Relaxed structures: P-4m2 InGaAs2(001) [zincblende (100)] on C2/m Ga2O3(100)

2 cells of InGaAs2(001) on 2 of Ga2O3(100), with [110] along [001]; the film is strained by +4.1% and −0.5% in the plane and −1.7% along its normal. The learned potential PET-MAD placed the film on the substrate, for up to three pairs of terminations. DFT then relaxed up to 6 Å on each side of the interface, with the rest of the substrate held and the rest of the film rigid, and the same atoms of each slab alone.

The interface (16 As, 40 Ga, 8 In and 48 O atoms), relaxed in r2SCAN+rVV10:
112
Lattice="0 5.807 0 -6.0793 0 0 0 0 60.48" pbc="T T F"
O -4.562 1.219 7.616
O -1.522 1.219 7.616
O -4.56 4.522 7.635
O -1.52 4.522 7.635
Ga -3.042 5.777 7.893
Ga -0.002 5.777 7.893
Ga -4.56 2.866 8.494
Ga -1.52 2.866 8.494
O -3.04 2.854 9.556
O 0 2.854 9.556
O -3.04 5.8 9.784
O 0 5.8 9.784
Ga -4.559 5.769 10.799
Ga -1.52 5.769 10.799
Ga -3.042 2.958 11.505
Ga -0.002 2.958 11.505
O -4.561 4.153 11.639
O -1.522 4.153 11.639
O -4.561 1.573 11.709
O -1.521 1.573 11.709
O -3.04 2.749 13.528
O 0 2.749 13.528
O -3.04 0.141 13.616
O 0 0.141 13.616
Ga -4.559 1.353 13.696
Ga -1.52 1.353 13.696
Ga -3.04 4.341 14.504
Ga 0 4.341 14.504
O -4.559 4.299 15.543
O -1.52 4.299 15.543
O -4.559 1.485 15.626
O -1.52 1.485 15.626
Ga -3.04 1.442 16.665
Ga 0 1.442 16.665
Ga -4.559 4.431 17.473
Ga -1.52 4.431 17.473
O -3.04 3.035 17.641
O 0 3.035 17.641
O -3.04 5.643 17.553
O 0 5.643 17.553
O -4.559 4.206 19.469
O -1.52 4.206 19.469
O -4.559 1.599 19.557
O -1.52 1.599 19.557
Ga -3.04 2.811 19.637
Ga 0 2.811 19.637
Ga -4.559 5.799 20.445
Ga -1.52 5.799 20.445
O -3.04 5.756 21.484
O 0 5.756 21.484
O -3.04 2.943 21.568
O 0 2.943 21.568
Ga -4.559 2.9 22.607
Ga -1.52 2.9 22.607
Ga -3.04 0.081 23.414
Ga 0 0.081 23.414
O -4.559 1.293 23.494
O -1.52 1.293 23.494
O -4.559 4.492 23.582
O -1.52 4.492 23.582
O -3.03 5.669 25.407
O -0.011 5.666 25.397
O -3.03 3.068 25.497
O -0.012 3.073 25.489
Ga -4.559 4.266 25.575
Ga -1.522 4.283 25.587
Ga -0.04 1.457 26.345
Ga -3.008 1.46 26.37
O -4.575 1.41 27.318
O -1.512 1.415 27.439
O -4.562 4.403 27.496
O -1.512 4.415 27.536
Ga -6.063 4.318 28.541
Ga -3.051 4.439 28.564
Ga -4.526 1.524 29.178
Ga -1.583 1.538 29.44
O -6.05 2.681 29.417
O -3.072 2.785 29.369
O -3.097 0.242 29.466
O -6.022 0.081 29.605
Ga -5.976 5.581 31.584
As -1.535 1.382 32.108
As -4.346 3.987 32.071
In -6.027 2.818 33.73
In -3.072 5.641 33.684
As -4.543 1.315 35.283
As -1.514 4.238 35.277
Ga -3.022 2.769 36.614
Ga -6.061 5.673 36.614
As -1.502 1.317 37.954
As -4.541 4.221 37.954
In -6.061 2.769 39.528
In -3.022 5.673 39.528
As -4.541 1.317 41.102
As -1.502 4.221 41.102
Ga -3.022 2.769 42.441
Ga -6.061 5.673 42.441
As -1.502 1.317 43.781
As -4.541 4.221 43.781
In -6.061 2.769 45.355
In -3.022 5.673 45.355
As -4.541 1.317 46.929
As -1.502 4.221 46.929
Ga -3.022 2.769 48.268
Ga -6.061 5.673 48.268
As -1.491 1.319 49.6
As -4.553 4.218 49.601
In -6.063 2.771 51.208
In -3.025 5.676 51.17
As -4.669 1.17 52.851
Ga -3.018 2.772 52.873
As -1.374 4.378 52.851

The strained slab of P-4m2 InGaAs2(001) [zincblende (100)] alone (16 As, 8 Ga and 8 In atoms), relaxed in r2SCAN+rVV10:
32
Lattice="0 5.807 0 -6.0793 0 0 0 0 34.56" pbc="T T F"
Ga -6.071 5.677 6.827
As -1.637 1.468 6.856
As -4.425 4.08 6.856
In -6.071 2.774 8.55
In -3.031 5.678 8.518
As -4.542 1.321 10.119
As -1.52 4.228 10.118
Ga -3.032 2.775 11.451
Ga -6.071 5.679 11.451
As -1.512 1.324 12.791
As -4.551 4.227 12.791
In -6.071 2.775 14.365
In -3.032 5.679 14.365
As -4.551 1.324 15.939
As -1.512 4.227 15.939
Ga -3.032 2.775 17.278
Ga -6.071 5.679 17.278
As -1.512 1.324 18.618
As -4.551 4.227 18.618
In -6.071 2.775 20.192
In -3.032 5.679 20.192
As -4.551 1.324 21.766
As -1.512 4.227 21.766
Ga -3.032 2.775 23.105
Ga -6.071 5.679 23.105
As -1.501 1.325 24.438
As -4.563 4.224 24.438
In -6.073 2.777 26.045
In -3.035 5.682 26.007
As -4.679 1.176 27.688
Ga -3.028 2.778 27.71
As -1.384 4.384 27.688

The interface (16 As, 40 Ga, 8 In and 48 O atoms), relaxed in r2SCAN+rVV10:
112
Lattice="0 5.807 0 -6.0793 0 0 0 0 60.48" pbc="T T F"
O -4.562 1.219 7.612
O -1.522 1.219 7.612
O -4.56 4.522 7.63
O -1.52 4.522 7.63
Ga -3.042 5.777 7.889
Ga -0.002 5.777 7.889
Ga -4.56 2.866 8.489
Ga -1.52 2.866 8.489
O -3.04 2.854 9.551
O 0 2.854 9.551
O -3.04 5.8 9.78
O 0 5.8 9.78
Ga -4.559 5.769 10.794
Ga -1.52 5.769 10.794
Ga -3.042 2.958 11.5
Ga -0.002 2.958 11.5
O -4.561 4.153 11.635
O -1.522 4.153 11.635
O -4.561 1.573 11.704
O -1.521 1.573 11.704
O -3.04 2.749 13.524
O 0 2.749 13.524
O -3.04 0.141 13.612
O 0 0.141 13.612
Ga -4.559 1.353 13.692
Ga -1.52 1.353 13.692
Ga -3.04 4.341 14.499
Ga 0 4.341 14.499
O -4.559 4.299 15.538
O -1.52 4.299 15.538
O -4.559 1.485 15.622
O -1.52 1.485 15.622
Ga -3.04 1.442 16.661
Ga 0 1.442 16.661
Ga -4.559 4.431 17.468
Ga -1.52 4.431 17.468
O -3.04 5.643 17.548
O 0 5.643 17.548
O -3.04 3.035 17.636
O 0 3.035 17.636
O -4.559 4.206 19.465
O -1.52 4.206 19.465
O -4.559 1.599 19.553
O -1.52 1.599 19.553
Ga -3.04 2.811 19.633
Ga 0 2.811 19.633
Ga -4.559 5.799 20.441
Ga -1.52 5.799 20.441
O -3.04 5.756 21.479
O 0 5.756 21.479
O -3.04 2.943 21.563
O 0 2.943 21.563
Ga -4.559 2.9 22.602
Ga -1.52 2.9 22.602
Ga -3.04 0.081 23.41
Ga 0 0.081 23.41
O -4.559 1.293 23.49
O -1.52 1.293 23.49
O -4.559 4.492 23.578
O -1.52 4.492 23.578
O -6.071 5.668 25.404
O -3.049 5.664 25.397
O -6.07 3.067 25.487
O -3.05 3.073 25.489
Ga -4.563 4.28 25.578
Ga -1.518 4.265 25.569
Ga -3.076 1.456 26.341
Ga -6.05 1.46 26.362
O -1.532 1.417 27.318
O -4.553 1.419 27.431
O -4.564 4.407 27.527
O -1.519 4.393 27.496
Ga -3.032 4.327 28.524
Ga -0.013 4.423 28.569
Ga -1.496 1.516 29.181
Ga -4.61 1.514 29.418
O -3.022 2.704 29.443
O -0.029 2.768 29.383
O -2.989 0.118 29.543
O -0.053 0.225 29.485
In -2.912 5.454 31.753
As -4.664 1.386 32.239
As -1.168 3.749 32.286
Ga -6.034 5.492 33.649
Ga -2.938 2.642 33.689
As -1.451 1.145 35.032
As -4.483 4.084 35.029
In -6.002 2.61 36.596
In -2.962 5.514 36.596
As -4.482 1.158 38.17
As -1.443 4.062 38.17
Ga -2.962 2.61 39.509
Ga -6.002 5.514 39.509
As -1.443 1.158 40.849
As -4.482 4.062 40.849
In -6.002 2.61 42.423
In -2.962 5.514 42.423
As -4.482 1.158 43.997
As -1.443 4.062 43.997
Ga -2.962 2.61 45.336
Ga -6.002 5.514 45.336
As -1.443 1.158 46.675
As -4.482 4.062 46.675
In -6.002 2.61 48.25
In -2.962 5.514 48.25
As -4.484 1.173 49.816
As -1.437 4.05 49.816
Ga -2.963 2.612 51.202
Ga -6.002 5.519 51.177
As -1.697 0.89 52.616
As -4.224 4.342 52.618
In -6 2.616 52.836

The strained slab of P-4m2 InGaAs2(001) [zincblende (100)] alone (16 As, 8 Ga and 8 In atoms), relaxed in r2SCAN+rVV10:
32
Lattice="0 5.807 0 -6.0793 0 0 0 0 34.56" pbc="T T F"
In -2.991 5.524 6.794
As -4.758 1.44 7.08
As -1.222 3.803 7.08
Ga -2.989 2.62 8.528
Ga -6.03 5.525 8.501
As -1.473 1.158 9.884
As -4.509 4.082 9.883
In -6.031 2.621 11.45
In -2.991 5.524 11.45
As -4.511 1.169 13.024
As -1.472 4.073 13.024
Ga -2.991 2.621 14.364
Ga -6.031 5.524 14.364
As -1.472 1.169 15.703
As -4.511 4.073 15.703
In -6.031 2.621 17.277
In -2.991 5.524 17.277
As -4.511 1.169 18.851
As -1.472 4.073 18.851
Ga -2.991 2.621 20.191
Ga -6.031 5.524 20.191
As -1.472 1.169 21.53
As -4.511 4.073 21.53
In -6.031 2.621 23.104
In -2.991 5.524 23.104
As -4.513 1.183 24.67
As -1.466 4.061 24.671
Ga -6.031 5.53 26.031
Ga -2.992 2.623 26.056
As -1.726 0.901 27.471
As -4.253 4.353 27.472
In -6.029 2.627 27.691
